Relaxed surfaces of TiW3N16Si8Na (P-6m2)

Miller indices refer to the conventional cell with roughly a = 5.8 Å, c = 11.1 Å. A slab's termination, or an adsorbate's site, needn't be the most stable one. Unless it was free, the lattice is the bulk crystal's, which may come from another functional.

A (0001) slab (32 N, 2 Na, 16 Si, 2 Ti and 6 W atoms), relaxed in r2SCAN+rVV10:
58
Lattice="5.7933 0 0 0 10.0343 0 0 0 25.9232" pbc="T T F"
Na 0 10.027 7.623
N 1.434 0.823 9.454
N 4.36 0.823 9.454
N 0 3.336 9.459
N 2.897 3.339 9.46
N 1.448 5.859 9.471
N 4.345 5.859 9.471
N 0 8.385 9.465
N 2.897 8.371 9.482
Si 2.897 1.679 9.988
Si 1.449 4.183 10.002
Si 4.344 4.183 10.002
Si 0 6.683 9.993
Si 2.897 6.684 10.02
Si 0 1.694 10.057
Si 1.461 9.19 10.074
Si 4.333 9.19 10.074
N 0 1.662 11.74
N 2.897 1.656 11.702
N 1.443 4.176 11.709
N 4.351 4.176 11.709
N 0 6.706 11.71
N 2.897 6.706 11.727
N 1.448 9.201 11.757
N 4.345 9.201 11.757
W 0 5.013 12.94
Ti 2.897 5.017 12.932
Ti 0 0 12.991
W 1.444 2.511 12.952
W 4.349 2.511 12.952
W 1.452 7.528 12.971
W 4.341 7.528 12.971
W 2.897 10.03 12.983
N 0 1.689 14.196
N 2.897 1.689 14.213
N 1.448 4.184 14.166
N 4.345 4.184 14.166
N 0 6.673 14.221
N 2.897 6.679 14.183
N 1.454 9.193 14.214
N 4.339 9.193 14.214
Si 1.436 4.173 15.849
Si 4.357 4.173 15.849
Si 0 1.666 15.903
Si 2.897 1.666 15.93
Si 0 6.696 15.936
Si 2.897 6.711 15.866
Si 1.448 9.2 15.921
Si 4.346 9.2 15.921
N 0 3.354 16.441
N 1.449 0.842 16.452
N 4.345 0.842 16.452
N 2.897 3.368 16.458
N 1.463 5.84 16.469
N 4.33 5.84 16.469
N 0 8.356 16.464
N 2.897 8.353 16.464
Na 2.897 5.01 18.301

A (0001) slab (16 N, 1 Na, 8 Si, 1 Ti and 3 W atoms), relaxed in r2SCAN+rVV10 with the first 11 atoms held:
29
Lattice="5.7933 0 0 -2.8966 5.0171 0 0 0 23.8758" pbc="T T F"
Si 0 1.682 10.043
Si -1.44 4.176 10.043
Si 1.44 4.176 10.043
N 0 1.674 11.736
N 2.897 1.672 11.697
N -1.447 4.18 11.736
N 1.447 4.18 11.736
Ti 0 0 12.962
W -1.446 2.51 12.962
W 1.446 2.51 12.962
W 0 5.014 12.962
Na 0 0 7.504
N 1.436 0.829 9.433
N 4.358 0.829 9.433
N 2.897 3.359 9.433
N 0 3.345 9.456
Si 2.897 1.672 9.988
N 0 1.683 14.182
N 2.897 1.672 14.198
N -1.44 4.176 14.182
N 1.44 4.176 14.182
Si 0 1.673 15.915
Si 2.897 1.672 15.941
Si -1.448 4.181 15.915
Si 1.448 4.181 15.915
N 1.447 0.836 16.414
N 4.346 0.836 16.414
N 0 3.345 16.42
N 2.897 3.346 16.414

A (11-22) slab (80 N, 5 Na, 40 Si, 5 Ti and 15 W atoms), relaxed in r2SCAN+rVV10 with the first 66 atoms held:
145
Lattice="10.0343 0 0 0 12.5237 0 0 0 29.6298" pbc="T T F"
N 0.829 10.935 11.947
N 5.846 10.947 11.925
N 1.674 8.251 12.166
N 6.69 8.285 12.184
N 4.18 5.408 12.315
N 9.197 5.406 12.317
N 3.36 2.717 12.546
N 8.362 2.738 12.557
Si 1.672 3.176 12.785
Si 6.699 3.237 12.817
W 2.51 6.495 12.881
W 7.527 6.493 12.885
Si 1.682 9.751 12.949
Si 6.69 9.812 12.981
N 3.345 10.25 13.209
N 8.377 10.271 13.22
N 4.18 7.581 13.449
N 9.197 7.58 13.452
N 1.672 4.703 13.582
N 6.691 4.737 13.6
N 0.829 2.041 13.842
N 5.846 2.053 13.819
Si 4.176 2.563 14.108
Si 9.193 2.57 14.094
Ti 5.017 5.824 14.167
W 10.031 5.824 14.167
Si 4.176 9.085 14.226
Si 9.193 9.078 14.24
Na 0 12.086 14.167
N 0.829 9.607 14.493
N 5.846 9.595 14.515
N 6.691 6.911 14.734
N 1.672 6.945 14.752
N 4.18 4.066 14.886
N 9.197 4.068 14.883
N 3.345 1.398 15.125
N 8.377 1.377 15.114
Si 6.69 1.836 15.354
Si 1.682 1.897 15.385
W 7.527 5.155 15.449
W 2.51 5.153 15.453
Si 6.699 8.411 15.517
Si 1.672 8.472 15.549
N 3.36 8.931 15.788
N 8.362 8.91 15.777
N 4.18 6.24 16.02
N 9.197 6.241 16.017
N 1.674 3.397 16.168
N 6.69 3.363 16.15
N 0.829 0.713 16.387
N 5.846 0.701 16.41
Si 4.176 1.23 16.662
Si 9.193 1.223 16.676
Ti 0 4.484 16.735
W 5.014 4.484 16.735
Na 5.017 10.746 16.735
Si 4.176 7.738 16.808
Si 9.193 7.745 16.794
N 0.829 8.255 17.084
N 5.846 8.267 17.061
N 1.674 5.571 17.302
N 6.69 5.605 17.32
N 4.18 2.728 17.451
N 9.197 2.727 17.454
N 3.36 0.037 17.682
N 8.362 0.058 17.693
N 8.317 5.249 7.448
N 3.314 5.31 7.451
Si 1.852 5.819 7.923
Si 6.868 5.806 7.92
N 1.535 7.415 8.318
N 6.543 7.381 8.329
N 0.81 4.726 8.755
N 5.825 4.7 8.758
Si 4.153 5.177 8.884
Si 9.166 5.206 8.877
Ti 5.155 8.456 9.035
W 0.217 8.542 9.154
N 6.563 9.689 9.481
N 1.498 9.801 9.597
N 4.114 6.755 9.704
N 9.118 6.793 9.658
N 3.342 4.065 10.029
N 8.368 4.064 10.033
Si 6.689 4.491 10.247
W 7.477 7.859 10.239
Na 9.544 1.09 10.278
Si 1.674 4.509 10.253
W 2.48 7.824 10.304
Si 1.765 11.349 10.427
Si 6.888 10.905 10.54
N 4.103 8.942 10.812
N 9.118 8.992 10.783
N 3.377 11.682 10.764
N 8.321 11.674 10.758
N 1.664 6.07 11.019
N 6.68 6.067 11.02
N 0.814 3.37 11.28
N 5.842 3.379 11.299
Si 4.174 3.907 11.528
Si 9.189 3.908 11.539
Na 4.72 0.859 11.573
W 5.006 7.183 11.566
Ti 10.01 7.17 11.575
Si 4.137 10.491 11.631
Si 9.208 10.526 11.636
Si 1.665 0.438 17.964
Si 6.682 0.503 18.017
W 2.506 3.805 18.023
W 7.502 3.8 18.039
Si 1.659 7.066 18.09
Si 6.674 7.142 18.123
N 3.314 7.58 18.319
N 8.357 7.584 18.326
N 4.174 4.9 18.606
N 9.184 4.899 18.584
N 1.656 2.012 18.76
N 6.654 2.034 18.842
N 5.804 11.845 18.834
N 0.784 11.889 18.925
Si 4.376 0.061 19.11
Si 9.377 0.151 19.108
Na 0.598 9.595 19.212
Ti 5.027 3.107 19.331
W 9.986 3.105 19.275
Si 9.152 6.433 19.383
Si 4.148 6.466 19.378
N 0.792 6.921 19.59
N 5.812 6.921 19.592
N 1.568 4.201 19.874
N 6.649 4.244 19.942
N 3.965 1.197 20.231
N 9.087 1.348 20.231
W 2.697 2.563 20.556
W 7.842 2.802 20.686
Si 1.547 5.76 20.734
Si 6.592 5.831 20.759
N 3.22 6.261 20.85
N 8.282 6.257 20.877
N 3.603 3.664 21.716
Si 9.16 5.095 21.843
Si 4.206 5.22 21.801
N 0.672 5.511 22.116
N 5.697 5.709 22.149
N 8.251 3.739 22.218

A (11-21) slab (64 N, 4 Na, 32 Si, 4 Ti and 12 W atoms), relaxed in r2SCAN+rVV10 with the first 46 atoms held:
116
Lattice="10.0343 0 0 5.0171 11.4748 0 0 0 26.4115" pbc="T T F"
W 5.014 9.281 11.097
Ti 10.034 9.281 11.097
N 6.69 10.504 11.417
N 11.708 10.467 11.407
N 5.846 5.522 11.627
N 10.863 5.528 11.602
Si 6.699 0.63 11.834
Si 4.176 6.094 11.754
Si 9.193 6.09 11.77
Si 1.672 0.696 11.851
N 3.36 1.197 11.982
N 8.362 1.174 11.976
N 4.18 7.73 12.188
N 9.197 7.729 12.191
Na 5.017 3.178 12.499
W 7.527 8.915 12.501
W 12.544 8.916 12.496
N 9.197 10.101 12.81
N 14.214 10.102 12.807
N 3.36 5.159 13.016
N 8.362 5.182 13.022
Si 11.707 5.66 13.146
Si 4.176 0.263 13.243
Si 9.193 0.267 13.228
Si 6.699 5.726 13.164
N 0.829 0.828 13.396
N 5.846 0.835 13.371
N 11.707 7.327 13.581
N 6.691 7.364 13.591
Ti 5.017 8.55 13.9
W 10.031 8.55 13.9
N 6.691 9.736 14.21
N 11.707 9.773 14.219
N 5.846 4.797 14.405
N 10.863 4.79 14.43
Si 4.176 5.358 14.573
Si 9.193 5.362 14.557
Si 6.699 11.374 14.637
Si 11.707 11.44 14.654
N 3.345 0.443 14.779
N 8.377 0.466 14.785
N 4.18 6.998 14.994
N 9.197 6.999 14.991
Na 10.034 2.447 15.302
W 7.527 8.185 15.299
W 12.544 8.184 15.304
N 8.318 6.418 7.536
N 3.32 6.567 7.462
Si 6.876 7.156 7.815
Si 11.889 7.167 7.806
N 6.565 8.772 7.792
N 11.53 8.799 7.861
Ti 5.183 9.977 8.313
Na 8.483 4.103 8.436
W 10.077 9.988 8.398
N 6.533 11.305 8.434
N 11.527 11.292 8.49
N 5.835 6.249 8.867
N 10.85 6.256 8.854
Si 4.155 6.748 8.894
Si 9.193 6.791 8.921
Si 1.867 1.236 9.224
Si 6.841 1.255 9.243
N 8.316 1.966 9.239
N 3.32 1.975 9.257
N 4.115 8.468 9.348
N 9.143 8.462 9.336
W 7.49 9.673 9.615
W 12.507 9.642 9.67
N 14.137 10.842 9.947
N 9.151 10.861 9.971
N 3.355 5.922 10.252
N 8.365 5.919 10.255
Si 4.147 1.077 10.382
Si 9.181 1.074 10.396
Si 6.688 6.389 10.377
Si 11.72 6.386 10.375
N 0.815 1.528 10.585
N 5.829 1.549 10.619
N 6.68 8.086 10.777
N 11.713 8.088 10.762
N 4.187 9.372 15.609
N 9.207 9.388 15.622
N 8.338 4.439 15.799
N 3.301 4.546 15.857
Si 6.652 4.872 15.997
Si 9.182 11.066 16.032
N 0.825 0.064 16.148
Si 11.651 5.01 16.055
Si 14.208 11.029 16.052
N 5.84 0.118 16.157
N 6.666 6.59 16.403
N 11.644 6.683 16.531
W 4.991 7.785 16.696
Ti 10.045 7.879 16.726
N 6.634 8.956 17.025
N 10.765 4.063 17.131
N 11.711 9.065 17.059
N 5.756 4.051 17.162
Si 4.338 4.888 17.195
Si 9.267 4.683 17.254
Si 6.601 10.663 17.515
Si 11.68 10.74 17.512
N 8.284 11.179 17.543
N 13.351 11.226 17.557
Na 5.55 1.906 18.012
N 4.068 6.297 18.041
W 7.748 7.39 18.014
W 12.873 7.81 18.127
N 8.541 5.73 18.3
N 9.009 8.661 18.645
Si 9.329 10.291 18.6
Si 14.221 10.25 18.743
N 5.737 10.709 18.93
N 10.737 11.078 18.857
N 13.252 9.07 19.43

A (10-10) slab (48 N, 3 Na, 24 Si, 3 Ti and 9 W atoms), relaxed in r2SCAN+rVV10 with the first 32 atoms held:
87
Lattice="5.7933 0 0 0 11.1032 0 0 0 29.8714" pbc="T T F"
W 0 0 12.43
Ti 2.897 0 12.427
Na 2.897 5.552 12.427
N 1.447 1.226 13.264
N 4.347 1.226 13.264
Si 1.44 2.918 13.268
Si 4.353 2.918 13.268
Si 1.44 8.185 13.268
Si 4.353 8.185 13.268
N 1.447 9.877 13.264
N 4.347 9.877 13.264
N 0 3.481 14.1
N 2.897 3.504 14.085
N 0 7.623 14.1
N 2.897 7.599 14.085
W 1.446 0 14.934
W 4.348 0 14.934
N 0 1.226 15.77
N 2.897 1.264 15.772
Si 0 2.918 15.763
Si 2.897 2.987 15.772
Si 2.897 8.116 15.772
Si 0 8.185 15.763
N 2.897 9.839 15.772
N 0 9.877 15.77
N 1.435 3.504 16.615
N 4.358 3.504 16.615
N 1.435 7.599 16.615
N 4.358 7.599 16.615
Ti 0 0 17.444
W 2.897 0 17.447
Na 0 5.552 17.444
Ti 0 0 7.449
W 2.897 0 7.519
N 1.462 1.294 8.043
N 4.331 1.294 8.043
N 1.462 9.809 8.043
N 4.331 9.809 8.043
Si 1.384 3.075 8.155
Si 4.41 3.075 8.155
Si 1.384 8.028 8.155
Si 4.41 8.028 8.155
N 2.897 3.47 9.04
N 2.897 7.633 9.04
N 0 3.487 9.172
N 0 7.616 9.172
W 1.419 0 9.866
W 4.374 0 9.866
N 2.897 1.215 10.69
Si 2.897 2.93 10.701
Si 2.897 8.173 10.701
N 2.897 9.888 10.69
N 0 1.244 10.755
Si 0 2.987 10.789
Si 0 8.116 10.789
N 0 9.859 10.755
N 1.473 3.476 11.605
N 4.32 3.476 11.605
N 1.473 7.627 11.605
N 4.32 7.627 11.605
N 1.462 1.181 18.318
N 4.331 1.181 18.318
Si 1.452 2.935 18.314
Si 4.341 2.935 18.314
Si 1.452 8.169 18.314
Si 4.341 8.169 18.314
N 1.462 9.923 18.318
N 4.331 9.923 18.318
N 0 3.489 19.035
N 2.897 3.452 19.049
N 0 7.615 19.035
N 2.897 7.651 19.049
W 1.447 0 20.13
W 4.346 0 20.13
N 2.897 1.242 20.746
N 0 1.276 20.698
N 0 9.827 20.698
N 2.897 9.861 20.746
Si 2.897 3.016 20.824
Si 2.897 8.087 20.824
Si 0 3.086 20.856
Si 0 8.017 20.856
N 1.467 3.588 21.471
N 4.326 3.588 21.471
N 1.467 7.515 21.471
N 4.326 7.515 21.471
Na 2.897 5.552 22.315

A (10-11) slab (48 N, 3 Na, 24 Si, 3 Ti and 9 W atoms), relaxed in r2SCAN+rVV10 with the first 31 atoms held:
87
Lattice="5.7933 0 0 2.8966 12.1841 0 0 0 28.5187" pbc="T T F"
N 2.897 9.859 11.965
N 5.793 9.893 11.982
Si 1.44 5.046 12.55
Si 4.353 5.046 12.55
Si 2.897 11.404 12.655
Si 5.793 11.463 12.691
Ti 2.897 8.052 12.986
W 5.793 8.051 12.988
N 2.897 4.176 13.053
N 5.793 4.192 13.076
N 4.347 6.59 13.244
N 7.24 6.59 13.244
N 4.332 11.587 13.673
N 7.254 11.587 13.673
N 4.347 8.825 14.253
N 7.24 8.825 14.253
Si 2.897 3.953 14.804
Si 5.793 4.019 14.823
Si 4.353 10.365 14.953
Si 7.234 10.365 14.953
Na 5.793 0.927 15.272
W 4.348 7.02 15.27
W 7.239 7.02 15.27
N 1.435 3.134 15.359
N 4.358 3.134 15.359
N 2.897 5.523 15.513
N 5.793 5.559 15.527
N 5.793 10.535 15.943
N 2.897 10.563 15.939
N 5.793 7.793 16.537
N 2.897 7.827 16.554
N 2.897 11.793 7.449
Si 5.793 1.384 7.902
Si 4.408 7.129 7.895
Si 7.178 7.129 7.895
Si 2.897 1.868 8.085
N 2.897 6.36 8.477
N 4.354 8.789 8.479
N 7.233 8.789 8.479
Ti 5.793 10.171 8.522
W 2.897 10.305 8.477
N 5.793 6.29 8.594
N 1.484 1.43 9.081
N 4.309 1.43 9.081
N 4.346 10.938 9.736
N 7.241 10.938 9.736
Si 2.897 6.083 10.212
Si 5.793 6.01 10.273
Si 1.443 0.33 10.404
Si 4.35 0.33 10.404
W 4.346 9.081 10.669
W 7.241 9.081 10.669
N 1.471 5.207 10.8
N 4.322 5.207 10.8
Na 2.897 2.975 10.872
N 2.897 7.634 10.922
N 5.793 7.599 10.965
N 5.793 0.438 11.39
N 2.897 0.47 11.396
Si 1.46 2.96 17.136
Si 4.333 2.96 17.136
Si 2.897 9.418 17.307
Si 5.793 9.378 17.286
N 2.897 2.138 17.545
N 5.793 2.102 17.559
W 2.897 5.999 17.564
Ti 5.793 6.003 17.625
N 1.427 4.523 17.883
N 4.367 4.523 17.883
N 4.349 9.492 18.19
N 7.238 9.492 18.19
N 4.335 6.707 18.858
N 7.252 6.707 18.858
Si 5.793 1.251 19.127
Si 2.897 1.768 19.309
N 1.485 0.957 19.705
N 4.308 0.957 19.705
Si 4.349 8.387 19.662
Si 7.238 8.387 19.662
N 2.897 3.442 19.932
W 1.584 4.942 19.981
W 4.209 4.942 19.981
N 2.897 8.581 20.427
N 5.793 8.649 20.419
Na 5.793 11.158 20.471
N 5.793 4.59 20.877
N 2.897 5.805 20.994

A (11-20) slab (64 N, 4 Na, 32 Si, 4 Ti and 12 W atoms), relaxed in r2SCAN+rVV10:
116
Lattice="10.0343 0 0 0 11.1032 0 0 0 26.4323" pbc="T T F"
N 9.059 1.416 7.208
N 9.059 9.687 7.208
W 7.856 0 7.453
N 0.868 3.662 7.551
N 0.868 7.442 7.551
Si 9.448 2.976 7.67
Na 2.562 5.552 7.692
Si 9.448 8.127 7.67
N 6.633 1.259 8.656
N 6.633 9.844 8.656
W 0.133 0 8.819
Si 1.767 3.027 8.838
Si 1.767 8.076 8.838
Ti 5.11 0 8.9
N 1.612 1.271 8.927
Si 6.731 2.966 8.901
N 8.388 3.484 8.939
N 3.333 3.585 8.93
N 3.333 7.518 8.93
N 8.388 7.619 8.939
Si 6.731 8.137 8.901
N 1.612 9.832 8.927
W 7.517 0 10.244
N 4.183 1.234 10.226
Si 4.17 3.012 10.23
Si 4.17 8.091 10.23
N 4.183 9.869 10.226
W 2.512 0 10.286
N 9.203 1.2 10.275
N 5.886 3.447 10.33
N 5.886 7.656 10.33
N 9.203 9.903 10.275
Si 9.26 2.926 10.373
N 0.852 3.492 10.4
N 0.852 7.612 10.4
Si 9.26 8.177 10.373
W 5.047 0 11.716
N 6.743 1.235 11.736
Na 0.149 5.552 11.708
N 6.743 9.868 11.736
Ti 0.043 0 11.756
N 1.715 1.212 11.765
Si 1.74 2.929 11.765
Si 6.727 2.979 11.768
N 3.397 3.451 11.776
N 8.412 3.464 11.799
N 8.412 7.639 11.799
N 3.397 7.653 11.776
Si 6.727 8.124 11.768
Si 1.74 8.174 11.765
N 1.715 9.892 11.765
W 2.553 0 13.203
W 7.57 0 13.229
N 4.223 1.21 13.195
N 9.24 1.21 13.238
Si 4.225 2.918 13.18
N 0.88 3.467 13.214
N 5.897 3.467 13.218
N 0.88 7.637 13.214
N 5.897 7.637 13.218
Si 4.225 8.185 13.18
N 4.223 9.893 13.195
N 9.24 9.893 13.238
Si 9.242 2.918 13.252
Si 9.242 8.185 13.252
N 3.394 3.464 14.633
N 3.394 7.639 14.633
W 0.03 0 14.716
Ti 5.06 0 14.676
N 1.726 1.235 14.697
N 6.732 1.212 14.667
Si 6.757 2.929 14.667
Si 1.71 2.979 14.664
N 8.414 3.451 14.656
Na 5.166 5.552 14.724
N 8.414 7.653 14.656
Si 1.71 8.124 14.664
Si 6.757 8.174 14.667
N 1.726 9.868 14.697
N 6.732 9.892 14.667
N 5.869 3.492 16.032
N 5.869 7.612 16.032
W 7.53 0 16.146
Si 4.243 2.926 16.059
N 0.869 3.447 16.102
N 0.869 7.656 16.102
Si 4.243 8.177 16.059
W 2.5 0 16.188
N 4.186 1.2 16.157
N 9.2 1.234 16.207
Si 9.187 3.012 16.203
Si 9.187 8.091 16.203
N 4.186 9.903 16.157
N 9.2 9.869 16.207
Ti 0.093 0 17.532
N 6.629 1.271 17.505
Si 1.714 2.966 17.531
N 3.371 3.484 17.493
N 8.351 3.585 17.502
N 8.351 7.518 17.502
N 3.371 7.619 17.493
Si 1.714 8.137 17.531
N 6.629 9.832 17.505
W 5.15 0 17.613
Si 6.784 3.027 17.594
Si 6.784 8.076 17.594
N 1.616 1.259 17.776
N 1.616 9.844 17.776
Na 7.579 5.552 18.74
Si 4.431 2.976 18.762
Si 4.431 8.127 18.762
N 5.885 3.662 18.881
N 5.885 7.442 18.881
W 2.838 0 18.979
N 4.042 1.416 19.224
N 4.042 9.687 19.224

A (11-20) slab (64 N, 4 Na, 32 Si, 4 Ti and 12 W atoms), relaxed in r2SCAN+rVV10 with the first 58 atoms held:
116
Lattice="10.0343 0 0 0 11.1032 0 0 0 24.9711" pbc="T T F"
Ti 5.017 0 10.307
W 10.031 0 10.307
N 6.691 1.226 10.307
N 1.672 1.264 10.307
Si 6.699 2.918 10.307
Si 1.672 2.987 10.307
N 3.36 3.504 10.307
N 8.362 3.481 10.307
Na 5.017 5.552 10.307
N 3.36 7.599 10.307
N 8.362 7.623 10.307
Si 1.672 8.116 10.307
Si 6.699 8.185 10.307
N 1.672 9.839 10.307
N 6.691 9.877 10.307
Si 9.193 2.918 11.747
N 5.846 3.504 11.742
N 5.846 7.599 11.742
Si 9.193 8.185 11.747
W 2.51 0 11.758
W 7.527 0 11.752
N 4.18 1.226 11.757
N 9.197 1.226 11.753
Si 4.176 2.918 11.763
N 0.829 3.504 11.768
N 0.829 7.599 11.768
Si 4.176 8.185 11.763
N 4.18 9.877 11.757
N 9.197 9.877 11.753
Ti 0 0 13.203
W 5.014 0 13.203
N 1.674 1.226 13.203
N 6.69 1.264 13.203
Si 1.682 2.918 13.203
Si 6.69 2.987 13.203
N 3.345 3.481 13.203
N 8.377 3.504 13.203
Na 0 5.552 13.203
N 3.345 7.623 13.203
N 8.377 7.599 13.203
Si 6.69 8.116 13.203
Si 1.682 8.185 13.203
N 6.69 9.839 13.203
N 1.674 9.877 13.203
W 2.51 0 14.649
Si 4.176 2.918 14.644
N 0.829 3.504 14.639
N 0.829 7.599 14.639
Si 4.176 8.185 14.644
W 7.527 0 14.654
N 4.18 1.226 14.65
N 9.197 1.226 14.653
Si 9.193 2.918 14.66
N 5.846 3.504 14.664
N 5.846 7.599 14.664
Si 9.193 8.185 14.66
N 4.18 9.877 14.65
N 9.197 9.877 14.653
N 1.514 1.295 7.204
N 1.514 9.808 7.204
N 6.52 1.289 7.286
N 6.52 9.814 7.286
Ti 0.157 0 7.425
W 5.048 0 7.523
N 3.318 3.576 7.478
N 8.341 3.556 7.484
Na 9.53 5.552 7.535
N 3.318 7.527 7.478
N 8.341 7.547 7.484
Si 1.874 2.838 7.628
Si 6.857 2.884 7.632
Si 6.857 8.22 7.632
Si 1.874 8.265 7.628
W 2.486 0 8.773
W 7.477 0 8.832
N 4.137 1.249 8.822
N 9.124 1.207 8.811
Si 9.174 2.941 8.819
Si 4.153 2.988 8.79
Si 4.153 8.115 8.79
Si 9.174 8.162 8.819
N 4.137 9.854 8.822
N 9.124 9.896 8.811
N 0.805 3.489 8.866
N 5.835 3.505 8.895
N 0.805 7.614 8.866
N 5.835 7.598 8.895
Ti 4.999 0 16.147
N 1.612 1.245 16.086
N 3.325 3.49 16.06
N 8.334 3.478 16.077
Na 5.092 5.552 16.137
N 3.325 7.613 16.06
N 8.334 7.625 16.077
N 1.612 9.858 16.086
W 10 0 16.189
N 6.642 1.218 16.19
Si 1.636 3.033 16.151
Si 6.663 2.963 16.176
Si 1.636 8.07 16.151
Si 6.663 8.14 16.176
N 6.642 9.885 16.19
Si 4.31 2.864 17.349
Si 4.31 8.239 17.349
Si 9.356 2.951 17.367
N 5.765 3.59 17.448
N 5.765 7.513 17.448
Si 9.356 8.152 17.367
W 2.584 0 17.462
W 7.767 0 17.487
N 0.817 3.55 17.495
N 0.817 7.553 17.495
N 3.837 1.367 17.828
N 3.837 9.737 17.828
N 8.89 1.442 17.901
N 8.89 9.661 17.901

A (11-23) slab (80 N, 5 Na, 40 Si, 5 Ti and 15 W atoms), relaxed in r2SCAN+rVV10 with the first 76 atoms held:
145
Lattice="10.0343 0 0 5.0171 14.0995 0 0 0 29.4144" pbc="T T F"
W 5.014 5.173 11.851
Ti 10.034 5.173 11.851
N 3.36 0.628 11.972
N 8.362 0.647 11.987
N 4.18 3.316 12.235
N 9.197 3.314 12.237
Si 1.672 1.036 12.291
Si 6.699 1.09 12.333
Si 4.176 8.359 12.515
Si 9.193 8.369 12.503
N 11.708 6.138 12.606
N 6.69 6.169 12.63
N 5.846 8.833 12.86
N 10.863 8.817 12.88
W 2.51 4.282 12.989
W 7.527 4.279 12.993
Na 5.017 11.33 12.991
N 5.846 13.827 13.123
N 10.863 13.843 13.103
N 1.672 2.392 13.353
N 6.691 2.422 13.376
Si 4.176 0.192 13.48
Si 9.193 0.202 13.467
Si 11.716 7.471 13.649
N 4.18 5.247 13.746
N 9.197 5.245 13.748
Si 6.69 7.525 13.692
N 3.345 7.914 13.996
N 8.377 7.933 14.011
Ti 5.017 3.388 14.132
W 10.031 3.388 14.132
N 13.394 12.942 14.253
N 8.362 12.961 14.268
N 4.18 1.529 14.518
N 9.197 1.531 14.516
Si 11.707 13.35 14.572
Si 6.699 13.404 14.614
Si 4.176 6.584 14.784
Si 9.193 6.574 14.796
N 1.672 4.383 14.911
N 6.691 4.353 14.887
N 10.863 7.048 15.141
N 5.846 7.032 15.161
W 2.51 2.494 15.274
W 7.527 2.497 15.27
Na 10.034 9.545 15.272
N 10.863 12.042 15.404
N 5.846 12.058 15.384
N 6.69 0.607 15.634
N 1.674 0.637 15.657
Si 9.193 12.516 15.748
Si 14.211 12.506 15.761
Si 6.699 5.686 15.931
N 4.18 3.459 16.029
N 9.197 3.461 16.027
Si 11.707 5.74 15.973
N 3.36 6.147 16.292
N 8.362 6.129 16.277
W 5.014 1.602 16.413
Ti 10.034 1.602 16.413
N 8.377 11.157 16.534
N 13.379 11.176 16.549
N 9.197 13.845 16.797
N 14.214 13.843 16.799
Si 6.69 11.565 16.853
Si 11.716 11.618 16.895
Si 4.176 4.788 17.077
Si 9.193 4.798 17.065
N 1.674 2.568 17.168
N 6.69 2.598 17.192
N 10.863 5.247 17.442
N 5.846 5.263 17.422
W 2.51 0.711 17.551
W 7.527 0.708 17.555
Na 5.017 7.76 17.553
N 10.863 10.272 17.665
N 3.335 4.118 7.435
N 8.349 4.064 7.425
Si 1.86 4.505 7.978
Si 6.89 4.51 7.981
N 5.843 3.279 8.61
N 10.866 3.275 8.606
N 6.555 5.992 8.643
N 11.55 5.988 8.686
Si 4.169 3.71 8.817
Si 9.185 3.69 8.811
Ti 5.171 6.887 9.545
W 10.106 6.858 9.635
N 3.357 2.415 9.742
N 8.37 2.419 9.75
N 4.117 5.108 9.925
N 9.156 5.096 9.899
Si 1.688 2.796 10.044
Si 6.702 2.789 10.035
N 6.544 8.077 10.173
N 11.545 8.053 10.253
W 7.494 6.103 10.634
W 2.475 6.055 10.68
N 0.834 1.523 10.868
N 5.857 1.534 10.883
N 1.684 4.204 11.079
N 6.684 4.203 11.084
Si 4.195 1.963 11.172
Si 9.2 1.955 11.177
N 4.12 7.032 11.409
N 9.152 7.054 11.421
Si 6.896 9.013 11.462
Si 11.928 9.075 11.508
N 8.352 9.699 11.838
N 13.402 9.7 11.851
Na 9.136 11.862 11.909
N 5.812 10.301 17.604
N 6.688 12.935 17.945
Si 4.377 11.032 17.953
Si 9.407 10.963 17.969
N 11.69 12.944 18.003
Si 1.662 3.896 18.217
N 4.183 1.676 18.333
N 9.197 1.677 18.299
Si 6.668 3.95 18.261
N 3.318 4.363 18.536
N 8.359 4.376 18.561
W 4.983 13.888 18.672
Ti 10.053 13.884 18.683
N 9 11.902 19.263
N 14.084 11.966 19.29
N 1.58 0.787 19.431
Si 9.146 3.008 19.369
Si 4.145 3.067 19.376
N 6.652 0.784 19.508
N 5.81 3.486 19.673
N 10.812 3.492 19.668
W 7.7 13.16 19.849
Na 10.028 5.83 19.871
W 12.87 13.334 19.982
Si 1.542 2.136 20.581
Si 6.578 2.174 20.607
N 3.214 2.611 20.786
N 8.27 2.588 20.807
N 8.482 13.996 21.29
Si 9.153 1.253 21.531
Si 4.163 1.388 21.546
N 13.253 13.96 21.679
N 0.654 1.652 21.889
N 5.672 1.786 21.94
